Relaxed crystal structures

CaBi2Nb2O9 (Cmc21), relaxed in r2SCAN:
{"group": "Cmc2_1", "cell": {"a": 24.929, "b": 5.457, "c": 5.527}, "sites": [["Ca", "4a", 0, 0.2429, 0], ["Bi", "8b", 0.1988, 0.2218, 0.0414], ["Nb", "8b", 0.0816, 0.2561, 0.4703], ["O", "4a", 0, 0.3312, 0.4181], ["O", "8b", 0.0612, 0.0416, 0.7274], ["O", "8b", 0.0866, 0.445, 0.1408], ["O", "8b", 0.1542, 0.1725, 0.4411], ["O", "8b", 0.2507, 0.4827, 0.2585]]}
